Relaxed structures: I4/mmm In(001) on F-43m BeSe(100)

5 cells of In(001) on 4 of BeSe(100), with [2-10] along [01-1]; the film is strained by −1.4% and −1.4% in the plane and +3.3% along its normal. The learned potential PET-MAD placed the film on the substrate, for up to three pairs of terminations. DFT then relaxed up to 6 Å on each side of the interface, with the rest of the substrate held and the rest of the film rigid, and the same atoms of each slab alone.

The interface (Be28In25Se28), relaxed in r2SCAN+rVV10:
81
Lattice="0 7.291 0 -7.291 0 0 0 0 43.2" pbc="T T F"
Be -5.456 1.825 7.537
Be -1.81 5.47 7.537
Se -1.823 0.169 7.611
Se -1.821 3.479 7.612
Se -5.468 3.814 7.611
Se -5.467 7.125 7.612
Be -7.29 0 8.948
Be -3.644 3.646 8.948
Be 0.001 3.641 8.95
Be -3.645 7.287 8.95
Se -7.284 1.82 10.257
Se -3.651 1.821 10.254
Se -3.639 5.465 10.257
Se -0.005 5.467 10.254
Be -5.468 1.823 11.543
Be -1.823 1.823 11.533
Be -5.468 5.469 11.533
Be -1.822 5.468 11.543
Se -5.468 0 12.817
Se -1.823 0 12.817
Se -5.468 3.646 12.817
Se -1.823 3.646 12.817
Be -3.646 0 14.105
Be 0 0 14.105
Be -3.646 3.646 14.105
Be 0 3.646 14.105
Se -3.646 1.823 15.394
Se 0 1.823 15.394
Se -3.646 5.468 15.394
Se 0 5.468 15.394
Be -5.468 1.823 16.683
Be -1.823 1.823 16.683
Be -5.468 5.468 16.683
Be -1.823 5.468 16.683
Se -5.468 0 17.972
Se -1.823 0 17.972
Se -5.468 3.646 17.972
Se -1.823 3.646 17.972
Be -3.643 0.002 19.259
Be -3.646 3.643 19.254
Be -0.002 3.64 19.262
Be 0 7.29 19.259
Se -7.29 1.815 20.549
Se -3.644 1.827 20.544
Se -3.648 5.464 20.545
Se -0.002 5.465 20.552
Be -5.466 1.837 21.837
Be -1.822 1.848 21.829
Be -5.469 5.434 21.838
Be -1.828 5.457 21.826
Se -1.873 0.006 23.117
Se -5.543 7.281 23.132
Se -5.323 3.624 23.152
Se -1.844 3.649 23.161
Be -7.211 3.824 24.044
Be -3.712 7.104 24.194
In -0.169 0.335 25.329
In -4.978 2.128 26.014
In -2.001 2.838 26.034
In -6.847 4.841 26.392
In -3.509 6.078 26.477
In -6.007 7.069 28.441
In -4.408 4.045 28.614
In -3.08 1.096 28.702
In -0.072 2.561 28.741
In -1.487 5.474 28.718
In -4.443 0.397 31.407
In -1.527 1.855 31.407
In -5.902 3.313 31.407
In -2.985 4.772 31.407
In -0.069 6.23 31.407
In -6.63 1.119 33.801
In -3.714 2.577 33.801
In -0.797 4.035 33.801
In -5.172 5.494 33.801
In -2.256 6.952 33.801
In -4.443 0.395 36.209
In -1.526 1.853 36.209
In -5.901 3.311 36.209
In -2.985 4.77 36.209
In -0.068 6.228 36.209

The strained slab of I4/mmm In(001) alone (In25), relaxed in r2SCAN+rVV10:
25
Lattice="0 7.291 0 -7.291 0 0 0 0 23.04" pbc="T T F"
In -0.439 0.138 6.41
In -4.814 1.596 6.41
In -1.898 3.054 6.41
In -6.272 4.513 6.41
In -3.356 5.971 6.41
In -2.627 0.866 8.912
In -7.001 2.324 8.912
In -4.085 3.782 8.912
In -1.168 5.24 8.912
In -5.543 6.699 8.912
In -0.438 0.139 11.519
In -4.813 1.597 11.519
In -1.897 3.055 11.519
In -6.271 4.514 11.519
In -3.355 5.972 11.519
In -2.625 0.861 13.914
In -7 2.319 13.914
In -4.084 3.777 13.914
In -1.167 5.236 13.914
In -5.542 6.694 13.914
In -0.438 0.137 16.321
In -4.812 1.595 16.321
In -1.896 3.053 16.321
In -6.271 4.512 16.321
In -3.354 5.97 16.321

The interface (Be28In25Se28), relaxed in r2SCAN+rVV10:
81
Lattice="0 7.291 0 -7.291 0 0 0 0 44.8" pbc="T T F"
Se -5.472 -0.001 7.069
Se -1.826 3.645 7.069
Be -3.177 3.644 8.617
Be -0.479 3.645 8.619
Be -6.823 7.29 8.617
Be -4.125 7.29 8.619
Se -3.649 1.822 9.775
Se 0 1.821 9.774
Se -3.645 5.466 9.774
Se -0.004 5.468 9.775
Be -5.47 1.847 11.075
Be -1.824 1.795 11.071
Be -5.47 5.441 11.071
Be -1.825 5.493 11.075
Se -1.822 3.642 12.342
Se -5.468 7.287 12.342
Se -1.822 0 12.365
Se -5.468 3.645 12.365
Be -3.646 0 13.633
Be 0 0 13.633
Be -3.646 3.646 13.633
Be 0 3.646 13.633
Se -3.646 1.823 14.922
Se 0 1.823 14.922
Se -3.646 5.468 14.922
Se 0 5.468 14.922
Be -5.468 1.823 16.21
Be -1.823 1.823 16.21
Be -5.468 5.468 16.21
Be -1.823 5.468 16.21
Se -5.468 0 17.499
Se -1.823 0 17.499
Se -5.468 3.646 17.499
Se -1.823 3.646 17.499
Be -3.646 0 18.788
Be 0 0 18.788
Be -3.646 3.646 18.788
Be 0 3.646 18.788
Se -7.29 1.824 20.089
Se -3.644 1.824 20.067
Se -3.645 5.467 20.085
Se 0 5.467 20.068
Be -5.442 1.824 21.363
Be -1.846 1.827 21.364
Be -5.488 5.465 21.361
Be -1.803 5.468 21.363
Se -1.832 0.001 22.662
Se -5.456 3.646 22.672
Se -1.819 3.649 22.673
Se -5.47 7.287 22.66
Be -0.007 0.467 23.79
Be -7.279 3.166 23.799
Be -3.635 4.082 23.847
Be -3.654 6.864 23.829
Se -0.002 1.808 25.357
Se -3.631 5.487 25.372
In -3.56 1.987 27.628
In -0.737 3.546 28.249
In -5.126 4.838 28.215
In -2.019 6.469 28.206
In -6.391 0.479 28.288
In -1.417 1.352 30.6
In -5.718 2.676 30.617
In -2.913 4.171 30.574
In -4.207 7.151 30.6
In -7.218 5.647 30.851
In -6.475 0.543 33.289
In -3.559 2.001 33.289
In -0.643 3.459 33.289
In -5.017 4.918 33.289
In -2.101 6.376 33.289
In -1.371 1.265 35.683
In -5.746 2.723 35.683
In -2.83 4.181 35.683
In -7.204 5.64 35.683
In -4.288 7.098 35.683
In -6.475 0.541 38.09
In -3.558 1.999 38.09
In -0.642 3.457 38.09
In -5.017 4.916 38.09
In -2.1 6.374 38.09
